Relaxed point defects in CoSi2 (Fm-3m)

Each is one defect in a periodic cell, named by the atoms that it adds and removes. Nearby atoms may have rearranged, and its site needn't be the most stable one. Unless it was free, the lattice is the bulk crystal's, which may come from another functional.

One interstitial N atom (Co27NSi54), relaxed in r2SCAN with the lattice free:
82
Lattice="7.9633 -0.0084 -8.0642 -7.9548 -7.9548 0 -15.9436 15.9434 16.1284" pbc="T T T"
Si -1.32 -6.624 -6.699
Si 3.98 -1.324 -6.699
Co 0.02 -5.302 -5.383
Co 2.658 -2.663 -5.383
Si -1.321 -4.001 -4.086
Si 1.357 -1.323 -4.086
Si -3.975 -6.623 -4.014
Co -2.634 -5.275 -2.692
Co -5.272 -2.637 -2.692
N -1.321 -1.323 -2.692
Co 2.631 -0.01 -2.692
Co -0.007 2.629 -2.692
Si 1.334 3.977 -1.369
Si -6.633 -6.636 -1.337
Si -3.962 -3.965 -1.337
Si -3.998 -1.324 -1.297
Si -1.32 1.354 -1.297
Si -1.321 -1.323 -1.036
Co -5.298 -5.301 -0.026
Co -5.299 0.017 -0.001
Co -2.661 2.655 -0.001
Co 0.009 5.302 -0.034
Si -1.329 6.64 1.225
Si -6.623 -3.975 1.325
Si -6.621 -1.323 1.315
Si -6.618 1.351 1.33
Si -3.995 3.974 1.33
Si -1.321 3.977 1.315
Si -3.981 1.337 1.356
Si -6.632 3.988 1.356
Co -7.95 0.019 2.629
Co -2.663 5.306 2.629
Co -5.306 2.662 2.706
Co -7.954 5.31 2.715
Si -9.284 -1.315 3.716
Si -11.926 -3.957 4.018
Si -11.939 1.341 4.039
Si -6.642 1.327 4.018
Si -9.283 1.362 3.978
Si -9.294 3.985 4.037
Si -6.629 3.985 4.05
Si -4.006 6.639 3.978
Si -6.629 6.65 4.037
Si -9.292 6.648 4.051
Co -10.649 0.051 5.372
Co -13.27 2.671 5.372
Co -10.624 5.316 5.372
Co -7.96 7.981 5.372
Si -14.583 -1.304 6.708
Si -14.592 1.348 6.717
Si -11.939 1.341 6.706
Si -11.947 3.993 6.717
Si -9.294 3.985 6.708
Si -11.956 6.646 6.708
Si -9.292 6.648 6.694
Si -9.29 9.312 6.708
Si -6.645 11.956 6.706
Si -14.578 6.658 6.767
Si -9.302 11.934 6.767
Co -10.63 7.986 8.03
Co -15.916 2.678 8.064
Co -13.277 5.317 8.064
Co -15.922 7.991 8.115
Co -10.635 13.278 8.115
Si -17.248 3.994 9.43
Si -14.593 6.649 9.43
Si -11.955 6.656 9.38
Si -14.589 9.323 9.415
Si -11.953 9.309 9.389
Si -9.3 9.311 9.38
Si -11.967 11.945 9.415
Si -17.256 6.657 9.52
Co -13.271 7.988 10.746
Co -10.632 10.627 10.746
Co -18.593 7.995 10.779
Si -17.253 9.32 12.101
Si -14.601 9.312 12.092
Si -14.608 11.964 12.103
Si -11.956 11.957 12.092
Si -11.964 14.609 12.101
Co -15.899 13.255 13.437
Si -19.919 9.32 14.759
